Relaxed surfaces of Mg2ZnO3 (P-3m1)

Miller indices refer to the conventional cell with roughly a = 3.0 Å, c = 7.4 Å. A slab's termination, or an adsorbate's site, needn't be the most stable one. Unless it was free, the lattice is the bulk crystal's, which may come from another functional.

A (10-12) slab (10 Mg, 15 O and 5 Zn atoms), relaxed in r2SCAN:
30
Lattice="2.9912 0 0 0 8.9571 0 0 0 22.8155" pbc="T T F"
O 1.496 4.459 7.136
O 1.496 1.481 7.168
Mg 0 2.972 7.204
Zn 0 5.965 7.201
O 1.496 7.468 7.173
Mg 0 8.951 7.211
Mg 1.496 1.473 9.292
O 0 2.941 9.274
Zn 1.496 4.468 9.283
O 0 5.987 9.324
Mg 1.496 7.449 9.291
O 0 8.939 9.295
O 1.496 1.442 11.387
Zn 0 2.964 11.408
O 1.496 4.485 11.429
Mg 0 5.955 11.411
O 1.496 7.442 11.408
Mg 0 8.929 11.405
Zn 1.496 1.46 13.532
O 0 2.987 13.542
Mg 1.496 4.455 13.524
O 0 5.945 13.52
Mg 1.496 7.436 13.525
O 0 8.897 13.492
Mg 0 2.955 15.611
O 1.496 4.447 15.647
Mg 0 5.933 15.604
O 1.496 7.416 15.643
Zn 0 8.919 15.614
O 1.496 1.468 15.68
